Relaxed point defects in Cd2ZnSe3 (Imm2)

Each is one defect in a periodic cell, named by the atoms that it adds and removes. Nearby atoms may have rearranged, and its site needn't be the most stable one. Unless it was free, the lattice is the bulk crystal's, which may come from another functional.

Ag in place of one Cd atom (AgCd15Se24Zn8, charge -1), relaxed in r2SCAN:
48
Lattice="8.4082 0 -6.0014 -8.4082 0 -6.0014 0 12.6739 0" pbc="T T T"
Se -2.072 4.338 -10.403
Se 2.069 4.335 -10.403
Se -2.096 8.337 -10.387
Se 2.088 8.336 -10.389
Cd -2.113 2.121 -9.024
Cd 2.115 2.118 -9.022
Zn -2.128 6.298 -8.997
Zn 2.124 6.298 -9.002
Cd -2.1 10.605 -9.02
Cd 2.1 10.601 -9.02
Se -4.229 6.331 -7.654
Se -0.002 6.334 -7.661
Se 4.223 6.333 -7.655
Se -4.206 2.013 -7.397
Se 0 2 -7.408
Se 4.21 2.011 -7.4
Se -4.209 10.665 -7.408
Se 0 10.663 -7.399
Se 4.208 10.664 -7.407
Zn -4.213 0.006 -6.005
Zn 0.001 0.005 -5.995
Zn 4.213 0.006 -6.005
Cd -4.251 4.266 -5.97
Cd -0.002 4.26 -6.01
Cd 4.25 4.265 -5.975
Cd -4.231 8.402 -6.014
Cd -0.003 8.395 -6.012
Cd 4.224 8.402 -6.011
Se -6.31 0.006 -4.656
Se 2.108 0.001 -4.662
Se 6.31 0.008 -4.656
Se -2.107 12.671 -4.663
Se -2.106 4.325 -4.405
Se 2.104 4.327 -4.408
Se -2.116 8.345 -4.416
Se 2.11 8.347 -4.416
Cd -2.065 2.071 -2.987
Cd 2.071 2.076 -2.985
Zn -2.069 6.336 -2.989
Zn 2.063 6.336 -2.991
Cd -2.089 10.595 -3.012
Cd 2.086 10.598 -3.013
Se -0.002 6.328 -1.674
Se 0.002 2.015 -1.392
Se -0.001 10.648 -1.389
Zn 0 0.024 -0.034
Ag -0.002 4.276 -0.045
Cd -0.005 8.355 -0.03

Ag in place of one Cd atom (AgCd31Se48Zn16, atomic moments summing to 0.7 μB), relaxed in r2SCAN:
96
Lattice="8.4082 0 -12.0028 8.4082 0 12.0028 8.4082 -12.6739 0" pbc="T T T"
Se 14.761 -8.318 -10.4
Se 10.51 -4.326 -10.396
Cd 14.723 -10.554 -9.014
Zn 14.704 -6.353 -8.987
Zn 10.509 -6.339 -8.991
Cd 10.512 -2.064 -8.997
Se 12.603 -6.327 -7.648
Se 12.621 -10.668 -7.4
Se 16.818 -10.665 -7.395
Se 8.408 -2.007 -7.393
Se 12.613 -2.009 -7.39
Zn 16.817 -12.671 -5.989
Cd 12.614 -8.407 -6.004
Cd 16.815 -8.404 -5.998
Cd 8.406 -4.272 -5.998
Cd 12.606 -4.268 -5.985
Zn 4.207 0 -5.995
Zn 12.612 0 -5.987
Se 6.307 0 -4.653
Se 10.509 0.001 -4.649
Se 10.515 -8.35 -4.405
Se 14.713 -8.343 -4.393
Se 18.917 -8.343 -4.393
Se 6.303 -4.329 -4.396
Se 10.5 -4.33 -4.385
Se 14.711 -4.327 -4.383
Cd 10.505 -10.607 -2.992
Cd 14.709 -10.6 -2.987
Cd 18.935 -10.599 -2.983
Zn 10.499 -6.351 -2.987
Zn 6.31 -6.343 -2.99
Zn 14.708 -6.34 -2.983
Zn 18.92 -6.338 -2.986
Cd 6.306 -2.072 -2.991
Cd 10.506 -2.07 -2.986
Cd 14.712 -2.061 -2.992
Se 8.398 -6.382 -1.686
Se 12.604 -6.351 -1.653
Se 16.814 -6.333 -1.652
Se 12.612 -10.66 -1.388
Se 16.82 -10.673 -1.392
Se 21.034 -10.654 -1.385
Se 8.425 -10.63 -1.402
Se 4.204 -2.009 -1.389
Se 8.404 -2.035 -1.379
Se 12.611 -2.009 -1.387
Se 16.818 -1.985 -1.392
Zn 12.611 -12.669 0.009
Zn 21.024 -12.667 0.009
Zn 8.417 -12.634 0.005
Ag 8.41 -8.402 -0.026
Cd 12.556 -8.41 0.047
Cd 16.817 -8.408 0.014
Cd 21.076 -8.397 0.045
Cd 4.21 -4.277 0.005
Cd 8.4 -4.336 -0.008
Cd 12.599 -4.279 0.005
Cd 16.814 -4.257 0.007
Zn 8.408 -0.008 0.013
Se 10.512 -12.662 1.35
Se 23.13 -12.652 1.343
Se 6.306 0 1.347
Se 10.511 -0.002 1.346
Se 10.463 -8.343 1.606
Se 14.711 -8.34 1.602
Se 18.923 -8.34 1.603
Se 6.307 -4.336 1.61
Se 10.498 -4.348 1.605
Se 14.71 -4.324 1.607
Cd 10.516 -10.568 3.001
Cd 14.71 -10.595 3.005
Cd 18.925 -10.597 3.005
Zn 10.509 -6.365 3.01
Zn 14.713 -6.339 3.011
Cd 6.306 -2.075 3.003
Cd 10.504 -2.083 2.996
Cd 14.715 -2.057 3
Se 12.614 -6.334 4.347
Se 16.814 -6.339 4.344
Se 8.405 -6.332 4.351
Se 12.614 -10.673 4.613
Se 16.817 -10.667 4.603
Se 8.407 -2.009 4.61
Se 12.61 -2.008 4.602
Zn 16.815 -12.671 6.011
Cd 12.608 -8.408 6
Cd 16.813 -8.409 6.01
Cd 8.405 -4.268 6.015
Cd 12.608 -4.268 6.005
Se 14.715 -12.669 7.347
Se 10.514 -0.001 7.336
Se 14.706 -8.348 7.6
Se 10.51 -4.326 7.615
Cd 14.742 -10.597 9.026
Cd 10.513 -2.061 9.008
Se 12.613 -6.344 10.345

Br in place of one Se atom (BrCd16Se23Zn8, charge -1), relaxed in r2SCAN:
48
Lattice="8.4082 0 -6.0014 -8.4082 0 -6.0014 0 12.6739 0" pbc="T T T"
Cd 0.001 4.296 -11.978
Se -2.057 8.406 -10.39
Se 2.083 8.405 -10.403
Cd -1.406 2.116 -9.304
Cd 1.307 2.124 -9.304
Zn -2.13 6.348 -9.07
Zn 2.131 6.349 -9.078
Cd -2.077 10.711 -9.058
Cd 2.108 10.715 -9.09
Se 0.002 6.333 -7.703
Se -3.879 1.975 -7.594
Se 3.862 1.978 -7.592
Se -4.154 6.365 -7.638
Se 4.15 6.37 -7.643
Se -4.118 10.63 -7.389
Se 4.119 10.622 -7.394
Se 0.016 10.772 -7.398
Br -0.053 2.105 -6.43
Cd 4.129 4.146 -6.154
Zn -4.135 0.053 -6.102
Zn 4.145 0.058 -6.122
Cd -4.117 4.154 -6.131
Cd 0.023 8.465 -6.096
Cd -4.188 8.407 -5.957
Cd 4.216 8.404 -5.951
Cd 0.01 4.688 -5.645
Zn -0.009 12.464 -5.619
Se -6.243 12.669 -4.817
Se 6.241 12.664 -4.819
Se -6.199 4.41 -4.526
Se 6.195 4.413 -4.539
Se -2.193 12.577 -4.516
Se 2.185 12.608 -4.549
Se -2.05 8.325 -4.415
Se 2.079 8.321 -4.407
Se 2.208 4.341 -4.3
Se -2.196 4.357 -4.289
Cd 2.183 10.526 -2.951
Cd -2.229 2.048 -2.921
Cd 2.221 2.045 -2.907
Zn -2.163 6.371 -2.943
Zn 2.153 6.354 -2.946
Cd -2.162 10.499 -2.917
Se 0 6.347 -1.683
Se -0.013 2.037 -1.433
Se 0.018 10.64 -1.44
Cd 0.018 8.404 -0.039
Zn -0.002 12.668 -0.047

Br in place of one Se atom (BrCd32Se47Zn16, charge +1), relaxed in r2SCAN:
96
Lattice="8.4082 0 -12.0028 8.4082 0 12.0028 8.4082 -12.6739 0" pbc="T T T"
Se 14.728 -8.301 -10.421
Se 10.51 -4.322 -10.412
Cd 14.519 -10.578 -9.15
Zn 14.692 -6.304 -8.998
Cd 10.537 -2.082 -9.005
Se 12.603 -6.313 -7.671
Se 12.61 -10.65 -7.379
Br 16.817 -10.635 -7.405
Se 8.408 -1.995 -7.427
Se 12.624 -1.999 -7.403
Cd 12.583 -8.366 -6.011
Cd 8.408 -4.265 -6.01
Cd 12.613 -4.252 -5.998
Cd 16.816 -8.154 -5.859
Zn 8.408 -0.153 -5.874
Se 14.706 -12.648 -4.661
Se 18.926 -12.648 -4.661
Se 10.504 -8.329 -4.399
Se 14.677 -8.343 -4.388
Se 18.955 -8.343 -4.388
Se 6.31 -4.313 -4.409
Se 10.506 -4.312 -4.409
Se 14.716 -4.316 -4.405
Cd 10.511 -10.59 -3.011
Cd 14.718 -10.594 -2.972
Cd 18.915 -10.594 -2.972
Zn 6.307 -6.321 -3.001
Zn 10.509 -6.321 -3.001
Zn 14.707 -6.31 -2.987
Cd 6.306 -2.071 -3
Cd 10.511 -2.071 -3
Cd 14.716 -2.054 -3.01
Se 8.408 -6.31 -1.674
Se 12.607 -6.313 -1.667
Se 16.816 -6.322 -1.671
Se 8.408 -10.656 -1.411
Se 12.603 -10.651 -1.397
Se 16.817 -10.651 -1.388
Se 21.03 -10.651 -1.398
Se 4.202 -1.994 -1.409
Se 8.408 -1.99 -1.409
Se 12.615 -1.994 -1.409
Se 16.817 -1.995 -1.406
Zn 12.627 -12.668 -0.009
Zn 16.816 -12.669 0.005
Zn 21.006 -12.668 -0.009
Cd 8.409 -8.389 -0.045
Cd 12.624 -8.382 -0.02
Cd 16.817 -8.384 -0.005
Cd 21.009 -8.382 -0.02
Cd 16.817 -4.252 -0.007
Cd 4.208 -4.246 -0.003
Cd 8.409 -4.246 -0.009
Cd 12.609 -4.246 -0.002
Se 14.714 -12.657 1.336
Se 18.918 -12.657 1.335
Se 2.096 -0.016 1.324
Se 14.72 -0.015 1.324
Se 10.497 -8.302 1.582
Se 14.711 -8.333 1.596
Se 18.923 -8.333 1.596
Se 6.31 -4.311 1.595
Se 10.506 -4.311 1.596
Se 14.715 -4.322 1.591
Cd 10.707 -10.579 2.853
Cd 14.732 -10.589 2.993
Cd 18.902 -10.589 2.993
Zn 10.531 -6.304 3.005
Zn 14.72 -6.328 2.998
Zn 18.913 -6.328 2.998
Cd 6.314 -2.052 2.991
Cd 10.503 -2.052 2.991
Cd 14.688 -2.081 2.998
Se 8.407 -6.301 4.311
Se 12.621 -6.313 4.331
Se 16.816 -6.324 4.33
Se 16.817 -10.652 4.607
Se 12.616 -10.65 4.624
Se 8.408 -1.985 4.594
Se 12.601 -1.999 4.6
Zn 16.816 -12.664 6.004
Cd 12.641 -8.366 5.992
Cd 16.816 -8.387 5.995
Cd 12.612 -4.252 6.004
Cd 8.408 -4.222 6.001
Zn 4.216 -0.007 6.002
Zn 12.601 -0.007 6.002
Se 14.714 -12.658 7.334
Se 18.919 -12.658 7.334
Se 14.721 -8.329 7.604
Se 10.509 -4.316 7.598
Cd 14.714 -10.59 8.992
Zn 10.517 -6.31 9.016
Cd 10.509 -2.054 8.993
Se 12.617 -6.313 10.335
Zn 16.816 -12.662 11.982

Br in place of one Se atom (BrCd16Se23Zn8, charge +1), relaxed in HSE06:
48
Lattice="8.4082 0 -6.0014 -8.4082 0 -6.0014 0 12.6739 0" pbc="T T T"
Se -2.088 4.346 -10.421
Se 2.087 4.345 -10.42
Se -2.094 8.337 -10.416
Se 2.096 8.337 -10.416
Cd -2.287 2.085 -9.15
Cd 2.291 2.083 -9.151
Zn -2.121 6.348 -8.993
Zn 2.123 6.347 -8.993
Cd -2.122 10.569 -9.01
Cd 2.125 10.568 -9.009
Se -4.209 6.349 -7.656
Se 0 6.347 -7.674
Se 4.209 6.35 -7.655
Se -4.2 2.014 -7.388
Br 0.001 2.019 -7.407
Se 4.202 2.015 -7.387
Se -4.21 10.658 -7.413
Se 0.002 10.663 -7.438
Se 4.212 10.658 -7.412
Cd -4.218 4.294 -6.026
Cd 4.216 4.294 -6.027
Cd -4.208 8.414 -6.004
Cd 0 8.423 -6.014
Cd 4.209 8.414 -6.003
Zn -4.203 12.652 -6.007
Zn 4.205 12.653 -6.007
Cd -0.002 4.478 -5.872
Zn 0.001 12.517 -5.889
Se -6.307 12.646 -4.652
Se 6.31 12.647 -4.652
Se -2.107 0.003 -4.645
Se 2.11 0.003 -4.645
Se -2.134 4.308 -4.398
Se 2.133 4.308 -4.399
Se -2.099 8.339 -4.421
Se 2.1 8.34 -4.42
Cd -2.09 2.063 -2.987
Cd 2.093 2.063 -2.988
Zn -2.104 6.341 -2.999
Zn 2.104 6.341 -2.999
Cd -2.095 10.577 -3.009
Cd 2.098 10.577 -3.008
Se 0 6.338 -1.667
Se 0.002 2.006 -1.395
Se 0.001 10.664 -1.409
Cd 0 4.271 -0.038
Cd 0.001 8.408 -0.02
Zn 0.001 12.667 -0.002

Br in place of one Se atom (BrCd16Se23Zn8, atomic moments summing to 0.6 μB), relaxed in HSE06:
48
Lattice="8.4082 0 -6.0014 -8.4082 0 -6.0014 0 12.6739 0" pbc="T T T"
Zn 0 0 -12.001
Se -2.082 4.371 -10.418
Se 2.086 4.374 -10.422
Se -2.1 8.355 -10.414
Se 2.09 8.355 -10.412
Cd -2.258 2.104 -9.129
Cd 2.278 2.105 -9.145
Zn -2.119 6.364 -8.989
Zn 2.118 6.364 -8.988
Cd -2.12 10.59 -9.007
Cd 2.122 10.589 -9.004
Se -4.208 6.367 -7.652
Se -0.001 6.364 -7.671
Se 4.205 6.372 -7.65
Se -4.188 2.019 -7.373
Br 0.009 2.018 -7.382
Se 4.199 2.022 -7.369
Se -4.207 10.663 -7.405
Se 0 10.671 -7.429
Se 4.211 10.667 -7.406
Cd -4.212 4.302 -6.022
Cd 4.217 4.307 -6.018
Cd -4.213 8.422 -5.996
Cd -0.007 8.429 -6.011
Cd 4.2 8.429 -5.996
Zn -4.204 12.66 -5.997
Zn 4.206 12.661 -5.994
Cd 0.001 4.465 -5.878
Zn 0 12.509 -5.857
Se -6.312 12.651 -4.653
Se -2.111 0.012 -4.63
Se 2.114 0.015 -4.63
Se 6.314 12.657 -4.649
Se -2.132 4.325 -4.387
Se 2.134 4.327 -4.387
Se -2.104 8.352 -4.412
Se 2.093 8.354 -4.413
Cd -2.095 2.082 -2.971
Cd 2.106 2.083 -2.971
Zn -2.107 6.352 -2.991
Zn 2.104 6.353 -2.993
Cd -2.098 10.59 -3.001
Cd 2.104 10.594 -3.001
Se -0.001 6.356 -1.664
Se 0.004 2.015 -1.388
Se 0.002 10.672 -1.409
Cd 0 4.284 -0.037
Cd -0.005 8.42 -0.018

Br in place of one Se atom (BrCd16Se23Zn8, charge -1), relaxed in HSE06:
48
Lattice="8.4082 0 -6.0014 -8.4082 0 -6.0014 0 12.6739 0" pbc="T T T"
Cd 0 4.297 -11.983
Se -2.064 8.402 -10.402
Se 2.084 8.402 -10.404
Cd -1.404 2.126 -9.297
Cd 1.329 2.128 -9.308
Zn -2.126 6.345 -9.057
Zn 2.131 6.345 -9.059
Cd -2.086 10.709 -9.073
Cd 2.105 10.714 -9.085
Se 0.004 6.339 -7.68
Se -3.882 1.977 -7.59
Se 3.872 1.975 -7.598
Se -4.156 6.365 -7.63
Se 4.162 6.369 -7.631
Se -4.116 10.622 -7.404
Se 4.122 10.618 -7.402
Se 0.01 10.766 -7.415
Br -0.026 2.098 -6.43
Cd 4.126 4.147 -6.15
Zn -4.135 0.042 -6.097
Zn 4.137 0.047 -6.108
Cd -4.125 4.151 -6.135
Cd 0.013 8.476 -6.097
Cd -4.194 8.407 -5.959
Cd 4.214 8.406 -5.954
Cd 0.005 4.679 -5.644
Zn -0.002 12.445 -5.623
Se -6.242 0.002 -4.805
Se 6.241 12.661 -4.807
Se -6.21 4.411 -4.534
Se 6.204 4.419 -4.545
Se -2.187 12.587 -4.519
Se 2.184 12.6 -4.528
Se -2.058 8.33 -4.424
Se 2.076 8.331 -4.419
Se -2.198 4.349 -4.305
Se 2.205 4.345 -4.308
Zn -2.153 6.364 -2.951
Zn 2.154 6.36 -2.951
Cd -2.229 2.05 -2.919
Cd 2.219 2.052 -2.914
Cd -2.163 10.506 -2.929
Cd 2.174 10.52 -2.941
Se 0.003 6.354 -1.673
Se -0.004 2.042 -1.438
Se 0.007 10.642 -1.442
Zn 0 0.002 -0.037
Cd 0.012 8.413 -0.033

Na in place of one Cd atom (Cd15NaSe24Zn8, charge +1), relaxed in r2SCAN:
48
Lattice="8.4082 0 -6.0014 -8.4082 0 -6.0014 0 12.6739 0" pbc="T T T"
Se -2.063 8.366 -10.497
Se -2.264 4.358 -10.316
Se 2.237 8.642 -10.327
Zn -2.005 6.393 -9.086
Zn 2.043 6.588 -9.111
Cd -2.183 2.105 -9.006
Cd -2.088 10.581 -9.04
Cd 2.084 10.805 -8.885
Cd 2.031 1.661 -8.699
Se 0.046 6.346 -7.721
Se 4.02 6.293 -7.656
Se -3.934 6.506 -7.619
Se -4.214 10.727 -7.474
Se -4.263 1.998 -7.395
Se 4.205 2.041 -7.369
Se -0.042 10.654 -7.353
Se 4.22 10.684 -7.351
Se -0.107 2.047 -7.323
Cd -4.107 4.31 -6.197
Zn 4.261 0.005 -5.958
Cd 0.01 4.355 -5.985
Cd 0.071 8.36 -6.014
Cd 4.171 8.413 -5.996
Cd -4.13 8.569 -5.993
Zn -4.228 12.671 -6.014
Zn -0.054 12.661 -5.956
Na 8.088 3.646 -5.935
Cd 4.094 4.262 -5.907
Cd -8.257 8.439 -5.902
Se -6.47 4.982 -5.041
Se -6.362 0.065 -4.715
Se -2.173 12.579 -4.679
Se 2.112 12.641 -4.729
Se 6.34 0.016 -4.64
Se -2.152 4.263 -4.403
Se -2.026 8.321 -4.36
Se 2.021 4.377 -4.293
Se 2.105 8.251 -4.325
Zn -2.712 6.301 -3.339
Cd -2.162 1.957 -3.05
Cd 2.114 2.024 -3.083
Cd 2.098 10.59 -3.072
Cd -2.114 10.578 -2.953
Zn 2.393 6.321 -2.832
Se -0.015 1.697 -1.649
Se 0.027 10.53 -1.433
Se 0.781 6.026 -0.909
Zn -0.066 12.562 -0.088

Na in place of one Cd atom (Cd15NaSe24Zn8, charge +3, atomic moments summing to 1.3 μB), relaxed in r2SCAN:
48
Lattice="8.4082 0 -6.0014 -8.4082 0 -6.0014 0 12.6739 0" pbc="T T T"
Cd -0.005 9.008 -11.675
Zn 0.002 12.315 -11.61
Na 0.002 5.865 -11.193
Se -2.129 8.211 -10.406
Se 2.124 8.227 -10.405
Se -2.063 4.187 -10.328
Se 2.081 4.2 -10.312
Cd -2.11 1.978 -8.913
Cd 2.122 1.979 -8.907
Zn -2.163 6.194 -8.919
Zn 2.144 6.222 -8.913
Cd -2.139 10.487 -8.944
Cd 2.135 10.5 -8.941
Se -4.273 6.268 -7.688
Se -0.007 6.331 -7.689
Se 4.261 6.264 -7.691
Se -4.304 1.884 -7.433
Se 0.003 1.883 -7.373
Se 4.314 1.884 -7.428
Se -0.003 10.621 -7.408
Se -4.198 10.598 -7.331
Se 4.199 10.598 -7.335
Cd -4.422 4.148 -6.129
Cd 4.421 4.148 -6.122
Cd -0.005 4.203 -6.146
Cd -4.159 8.325 -6.008
Cd 4.156 8.329 -6.011
Cd 0.001 8.388 -6.018
Zn -4.147 12.608 -5.958
Zn 4.158 12.606 -5.959
Zn 0.001 12.58 -5.948
Se -2.223 4.309 -4.685
Se 2.215 4.313 -4.689
Se -2.066 0.027 -4.59
Se 2.074 0.022 -4.594
Se -6.26 12.609 -4.602
Se 6.265 12.601 -4.598
Se -2.071 8.326 -4.376
Se 2.07 8.327 -4.377
Zn -2.218 6.218 -3.214
Zn 2.207 6.22 -3.211
Cd -2.094 2.231 -3.1
Cd 2.112 2.229 -3.113
Cd -2.199 10.591 -3.01
Cd 2.2 10.59 -3.005
Se -0.007 5.723 -2.02
Se 0.012 3.407 -1.591
Se -0.001 10.818 -1.487

Na in place of one Cd atom (Cd15NaSe24Zn8, charge +2, atomic moments summing to 0.7 μB), relaxed in r2SCAN:
48
Lattice="8.4082 0 -6.0014 -8.4082 0 -6.0014 0 12.6739 0" pbc="T T T"
Cd -0.001 9.01 -11.65
Zn 0.002 12.335 -11.615
Na -0.002 5.847 -11.183
Se -2.127 8.228 -10.379
Se 2.126 8.227 -10.38
Se -2.069 4.214 -10.301
Se 2.066 4.218 -10.301
Cd -2.129 2.006 -8.896
Cd 2.137 2.008 -8.898
Zn -2.188 6.186 -8.891
Zn 2.184 6.187 -8.889
Cd -2.141 10.513 -8.937
Cd 2.144 10.51 -8.937
Se -4.308 6.296 -7.683
Se -0.002 6.344 -7.691
Se 4.305 6.297 -7.683
Se -4.346 1.892 -7.464
Se 4.351 1.891 -7.463
Se 0.004 1.909 -7.375
Se 0.001 10.625 -7.404
Se -4.211 10.604 -7.332
Se 4.212 10.601 -7.33
Cd -4.474 4.153 -6.151
Cd 4.472 4.153 -6.153
Cd 0 4.231 -6.119
Cd -4.165 8.334 -5.992
Cd 4.163 8.332 -5.989
Cd -0.001 8.381 -6.016
Zn -4.168 12.638 -5.98
Zn 0.002 12.604 -5.961
Zn 4.172 12.637 -5.979
Se -2.263 4.309 -4.728
Se 2.262 4.308 -4.728
Se -2.079 0.017 -4.613
Se 2.082 0.016 -4.613
Se -6.264 12.621 -4.592
Se 6.268 12.622 -4.592
Se -2.066 8.309 -4.37
Se 2.064 8.307 -4.369
Zn -2.161 6.173 -3.212
Zn 2.156 6.171 -3.209
Cd -2.009 2.238 -3.134
Cd 2.012 2.237 -3.135
Cd -2.194 10.59 -3.024
Cd 2.195 10.588 -3.025
Se -0.002 5.622 -1.976
Se 0.001 3.243 -1.578
Se 0.001 10.814 -1.479

Na in place of one Cd atom (Cd31NaSe48Zn16, charge -1), relaxed in r2SCAN:
96
Lattice="8.4082 0 -12.0028 8.4082 0 12.0028 8.4082 -12.6739 0" pbc="T T T"
Se 10.517 -4.346 -10.398
Se 14.702 -8.345 -10.345
Cd 14.706 -10.583 -9.009
Zn 14.692 -6.37 -8.985
Zn 10.508 -6.349 -8.983
Cd 10.506 -2.073 -9.014
Se 12.595 -6.332 -7.638
Se 12.61 -10.684 -7.385
Se 16.816 -10.682 -7.399
Se 8.408 -2.015 -7.402
Se 12.613 -2.009 -7.417
Cd 12.606 -8.418 -6.002
Cd 16.816 -8.416 -6.017
Cd 8.407 -4.273 -5.993
Cd 12.618 -4.256 -6.001
Zn 8.408 -0.005 -5.995
Zn 12.613 -0.015 -5.995
Se 6.305 -0.01 -4.656
Se 10.51 -0.01 -4.655
Se 10.515 -8.355 -4.391
Se 14.716 -8.353 -4.403
Se 18.916 -8.353 -4.403
Se 6.294 -4.312 -4.413
Se 10.521 -4.313 -4.412
Se 14.715 -4.339 -4.39
Cd 10.484 -10.631 -2.993
Cd 14.701 -10.609 -2.994
Cd 18.933 -10.609 -2.994
Zn 14.7 -6.35 -2.986
Zn 18.931 -6.35 -2.986
Zn 6.333 -6.322 -3.003
Zn 10.48 -6.323 -3.002
Cd 6.315 -2.079 -2.985
Cd 10.5 -2.079 -2.984
Cd 14.716 -2.075 -2.991
Se 12.597 -6.354 -1.662
Se 16.815 -6.364 -1.667
Se 8.406 -6.291 -1.729
Se 8.409 -10.761 -1.437
Se 12.605 -10.661 -1.394
Se 16.817 -10.672 -1.403
Se 21.028 -10.661 -1.394
Se 16.816 -2.07 -1.391
Se 4.204 -2.019 -1.388
Se 8.408 -2.012 -1.376
Se 12.612 -2.018 -1.387
Zn 12.601 -12.671 0.004
Zn 21.032 -12.671 0.005
Na 8.407 -8.426 -0.041
Cd 12.564 -8.409 0.048
Cd 16.816 -8.421 0.01
Cd 21.068 -8.408 0.048
Cd 4.221 -4.291 0.003
Cd 8.407 -4.325 -0.029
Cd 12.593 -4.291 0.003
Cd 16.816 -4.312 0.011
Zn 8.408 -0.002 0.006
Se 2.093 -0.005 1.338
Se 6.303 0 1.341
Se 10.513 0 1.34
Se 14.722 -0.005 1.337
Se 14.717 -8.349 1.607
Se 18.915 -8.349 1.607
Se 6.315 -4.349 1.61
Se 10.499 -4.35 1.609
Se 14.705 -4.346 1.605
Se 10.521 -8.346 1.657
Cd 10.519 -10.584 2.994
Cd 14.707 -10.604 3.009
Cd 18.926 -10.604 3.008
Zn 10.53 -6.371 3.017
Zn 14.714 -6.348 3.019
Cd 6.311 -2.085 2.986
Cd 10.504 -2.086 2.985
Cd 14.718 -2.073 2.988
Se 8.407 -6.338 4.345
Se 12.627 -6.333 4.364
Se 16.815 -6.347 4.354
Se 12.614 -10.684 4.618
Se 16.816 -10.672 4.609
Se 8.408 -2.017 4.6
Se 12.611 -2.009 4.585
Cd 12.618 -8.418 6.001
Cd 16.816 -8.416 6.026
Cd 8.407 -4.278 6.005
Cd 12.605 -4.256 6.001
Zn 8.408 -0.01 6.008
Zn 12.611 -0.016 6.007
Se 6.3 -0.026 7.332
Se 10.516 -0.026 7.331
Se 14.708 -8.355 7.612
Se 10.508 -4.339 7.612
Cd 14.742 -10.631 9.01
Cd 10.508 -2.075 9.011
Se 12.625 -6.354 10.341
Zn 8.408 -0.028 11.969

As in place of one Se atom (AsCd16Se23Zn8, charge +1), relaxed in r2SCAN:
48
Lattice="8.4082 0 -6.0014 -8.4082 0 -6.0014 0 12.6739 0" pbc="T T T"
Zn -0.015 0 -11.922
Se -2.116 4.29 -10.478
Se -2.12 8.387 -10.481
Zn 1.887 6.338 -9.511
Zn -2.598 6.34 -9.407
Cd -2.084 2.052 -8.999
Cd 2.094 2.061 -9.006
Cd -2.086 10.623 -9
Cd 2.091 10.616 -9.006
Se -4.179 6.338 -7.629
Se -4.158 1.945 -7.394
Se 0.011 1.991 -7.407
Se 4.196 2.013 -7.415
As 0.799 6.335 -7.389
Se 3.329 6.339 -7.351
Se -4.159 10.73 -7.395
Se 0.007 10.682 -7.407
Se 4.194 10.664 -7.416
Cd -4.136 4.2 -6.089
Cd -4.141 8.476 -6.088
Zn -0.002 -0.001 -5.998
Zn 4.205 0.001 -6.016
Cd 0.162 4.217 -6.005
Cd 0.154 8.453 -6.006
Zn -4.169 0 -5.931
Cd 4.039 4.169 -5.924
Cd 4.032 8.51 -5.923
Se -6.296 0.001 -4.654
Se 2.109 0 -4.688
Se 6.286 0.001 -4.655
Se -2.078 0 -4.636
Se -6.279 4.225 -4.564
Se -6.284 8.451 -4.564
Se -2.05 4.283 -4.463
Se -2.056 8.39 -4.461
Se 2.087 4.24 -4.165
Se 2.081 8.434 -4.166
Zn -1.57 6.336 -3.399
Cd -2.097 2.06 -2.991
Cd -2.099 10.614 -2.99
Cd 2.111 1.942 -2.914
Zn 2.119 6.338 -2.933
Cd 2.11 10.733 -2.914
Se 0.013 6.337 -1.617
Se -0.026 1.938 -1.39
Se -0.027 10.737 -1.39
Cd -0.01 4.189 -0.091
Cd -0.014 8.485 -0.093

As in place of one Se atom (AsCd16Se23Zn8, charge +3), relaxed in r2SCAN:
48
Lattice="8.4082 0 -6.0014 -8.4082 0 -6.0014 0 12.6739 0" pbc="T T T"
Se -2.112 8.211 -10.492
Se 2.063 8.329 -10.474
Se -2.026 4.233 -10.288
Se 1.37 0.206 -10.023
Cd 2.623 2.392 -9.289
Cd -2.411 10.442 -9.236
Cd -2.234 1.879 -9.128
Zn -2.121 6.299 -8.988
Zn 2.181 6.418 -8.969
Cd 2.003 10.413 -8.988
As -0.016 0.582 -8.045
Se -4.184 6.43 -7.68
Se 0.028 6.488 -7.697
Se 4.224 6.331 -7.64
Se -0.28 10.821 -7.561
Se 4.121 10.635 -7.531
Se 4.271 2.072 -7.397
Se -4.168 2.082 -7.322
Se -4.223 10.67 -7.317
Zn -3.534 0.027 -6.346
Zn 4.069 12.633 -6.215
Cd 4.191 8.433 -6.054
Zn 8.129 0.051 -5.963
Cd 8.349 4.321 -6.037
Cd -4.149 4.416 -6.042
Cd 4.317 4.316 -5.946
Cd -4.175 8.408 -5.948
Cd 0.009 8.339 -5.82
Cd 0.073 4.835 -5.7
Zn 0.277 12.569 -5.672
Se 6.025 12.549 -4.807
Se -1.885 0.091 -4.615
Se -6.314 4.529 -4.507
Se 2.29 12.668 -4.526
Se 2.202 4.325 -4.356
Se -2.101 4.375 -4.393
Se 2.151 8.419 -4.365
Se -2.111 8.399 -4.344
Cd -1.978 2.181 -2.951
Zn -2.104 6.374 -2.955
Zn 2.133 6.372 -2.987
Cd -2.072 10.64 -2.97
Cd 2.116 2.098 -2.93
Cd 2.066 10.607 -2.884
Se 0.015 6.35 -1.7
Se 0.052 2.025 -1.323
Se -0.016 10.738 -1.325
Cd -0.03 8.414 -0.079
